Relaxed structures: SrCaNI

In SrCaNI, every I atom was replaced by Cl or Br. Each began in the structure of SrCaNI, and the atoms and the lattice relaxed within its symmetry.

SrCaNI (R-3m), relaxed in AM05 (VASP):
{"group": "R-3m", "cell": {"a": 3.873, "c": 45.004}, "sites": [["Ca", "6c", 0, 0, 0.3867], ["I", "3a", 0, 0, 0], ["I", "3b", 0, 0, 0.5], ["N", "6c", 0, 0, 0.2538], ["Sr", "6c", 0, 0, 0.1092]]}

SrCaNI (R-3m), relaxed in revTPSS (VASP):
{"group": "R-3m", "cell": {"a": 3.909, "c": 45.171}, "sites": [["Ca", "6c", 0, 0, 0.3866], ["I", "3a", 0, 0, 0], ["I", "3b", 0, 0, 0.5], ["N", "6c", 0, 0, 0.2538], ["Sr", "6c", 0, 0, 0.1094]]}

SrCaNI (R-3m), relaxed in SCAN+rVV10 (VASP):
{"group": "R-3m", "cell": {"a": 3.896, "c": 44.868}, "sites": [["Ca", "6c", 0, 0, 0.3867], ["I", "3a", 0, 0, 0], ["I", "3b", 0, 0, 0.5], ["N", "6c", 0, 0, 0.2537], ["Sr", "6c", 0, 0, 0.1094]]}

SrCaNI (R-3m), relaxed in LDA (SIESTA):
{"group": "R-3m", "cell": {"a": 3.81, "c": 44.316}, "sites": [["Ca", "6c", 0, 0, 0.3864], ["I", "3a", 0, 0, 0], ["I", "3b", 0, 0, 0.5], ["N", "6c", 0, 0, 0.2541], ["Sr", "6c", 0, 0, 0.1093]]}

SrCaNCl (R-3m), relaxed in revTPSS (VASP):
{"group": "R-3m", "cell": {"a": 3.776, "c": 41.034}, "sites": [["Ca", "6c", 0, 0, 0.3828], ["Cl", "3a", 0, 0, 0], ["Cl", "3b", 0, 0, 0.5], ["N", "6c", 0, 0, 0.2543], ["Sr", "6c", 0, 0, 0.1126]]}

SrCaNCl (R-3m), relaxed in SCAN+rVV10 (VASP):
{"group": "R-3m", "cell": {"a": 3.749, "c": 40.666}, "sites": [["Ca", "6c", 0, 0, 0.3825], ["Cl", "3a", 0, 0, 0], ["Cl", "3b", 0, 0, 0.5], ["N", "6c", 0, 0, 0.2546], ["Sr", "6c", 0, 0, 0.1125]]}

SrCaNCl (R-3m), relaxed in LDA (SIESTA):
{"group": "R-3m", "cell": {"a": 3.678, "c": 40.208}, "sites": [["Ca", "6c", 0, 0, 0.3825], ["Cl", "3a", 0, 0, 0], ["Cl", "3b", 0, 0, 0.5], ["N", "6c", 0, 0, 0.2547], ["Sr", "6c", 0, 0, 0.1126]]}

SrCaNBr (R-3m), relaxed in PBEsol (our DFT code):
{"group": "R-3m", "cell": {"a": 3.771, "c": 42.322}, "sites": [["Br", "3a", 0, 0, 0], ["Br", "3b", 0, 0, 0.5], ["Ca", "6c", 0, 0, 0.3845], ["N", "6c", 0, 0, 0.2541], ["Sr", "6c", 0, 0, 0.1112]]}

SrCaNBr (R-3m), relaxed in AM05 (VASP):
{"group": "R-3m", "cell": {"a": 3.789, "c": 42.613}, "sites": [["Br", "3a", 0, 0, 0], ["Br", "3b", 0, 0, 0.5], ["Ca", "6c", 0, 0, 0.3846], ["N", "6c", 0, 0, 0.2542], ["Sr", "6c", 0, 0, 0.1111]]}

SrCaNBr (R-3m), relaxed in revTPSS (VASP):
{"group": "R-3m", "cell": {"a": 3.822, "c": 42.749}, "sites": [["Br", "3a", 0, 0, 0], ["Br", "3b", 0, 0, 0.5], ["Ca", "6c", 0, 0, 0.3844], ["N", "6c", 0, 0, 0.2541], ["Sr", "6c", 0, 0, 0.1113]]}

SrCaNBr (R-3m), relaxed in SCAN+rVV10 (VASP):
{"group": "R-3m", "cell": {"a": 3.8, "c": 42.443}, "sites": [["Br", "3a", 0, 0, 0], ["Br", "3b", 0, 0, 0.5], ["Ca", "6c", 0, 0, 0.3845], ["N", "6c", 0, 0, 0.2541], ["Sr", "6c", 0, 0, 0.1113]]}

SrCaNBr (R-3m), relaxed in LDA (SIESTA):
{"group": "R-3m", "cell": {"a": 3.721, "c": 41.963}, "sites": [["Br", "3a", 0, 0, 0], ["Br", "3b", 0, 0, 0.5], ["Ca", "6c", 0, 0, 0.3842], ["N", "6c", 0, 0, 0.2544], ["Sr", "6c", 0, 0, 0.1112]]}

SrCaNBr (R-3m), held on the lattice of SrCaNI, relaxed in HSE06 (our DFT code):
{"group": "R-3m", "cell": {"a": 3.896, "c": 45.243}, "sites": [["Br", "3a", 0, 0, 0], ["Br", "3b", 0, 0, 0.5], ["Ca", "6c", 0, 0, 0.3862], ["N", "6c", 0, 0, 0.2534], ["Sr", "6c", 0, 0, 0.1103]]}

SrCaNBr (R-3m), held on the lattice of SrCaNI, relaxed in PBEsol (our DFT code):
{"group": "R-3m", "cell": {"a": 3.854, "c": 44.714}, "sites": [["Br", "3a", 0, 0, 0], ["Br", "3b", 0, 0, 0.5], ["Ca", "6c", 0, 0, 0.3858], ["N", "6c", 0, 0, 0.2536], ["Sr", "6c", 0, 0, 0.1106]]}

SrCaNBr (R-3m), held on the lattice of SrCaNI, relaxed in r2SCAN (our DFT code):
{"group": "R-3m", "cell": {"a": 3.907, "c": 45.109}, "sites": [["Br", "3a", 0, 0, 0], ["Br", "3b", 0, 0, 0.5], ["Ca", "6c", 0, 0, 0.3859], ["N", "6c", 0, 0, 0.2536], ["Sr", "6c", 0, 0, 0.1104]]}

SrCaNBr (R-3m), held on the lattice of SrCaNI, relaxed in revTPSS (VASP):
{"group": "R-3m", "cell": {"a": 3.909, "c": 45.171}, "sites": [["Br", "3a", 0, 0, 0], ["Br", "3b", 0, 0, 0.5], ["Ca", "6c", 0, 0, 0.3856], ["N", "6c", 0, 0, 0.2537], ["Sr", "6c", 0, 0, 0.1105]]}

SrCaNBr (R-3m), held on the lattice of SrCaNI, relaxed in SCAN+rVV10 (VASP):
{"group": "R-3m", "cell": {"a": 3.896, "c": 44.881}, "sites": [["Br", "3a", 0, 0, 0], ["Br", "3b", 0, 0, 0.5], ["Ca", "6c", 0, 0, 0.3855], ["N", "6c", 0, 0, 0.2539], ["Sr", "6c", 0, 0, 0.1104]]}

SrCaNBr (R-3m), held on the lattice of SrCaNI, relaxed in LDA (SIESTA):
{"group": "R-3m", "cell": {"a": 3.81, "c": 44.316}, "sites": [["Br", "3a", 0, 0, 0], ["Br", "3b", 0, 0, 0.5], ["Ca", "6c", 0, 0, 0.3855], ["N", "6c", 0, 0, 0.2539], ["Sr", "6c", 0, 0, 0.1106]]}
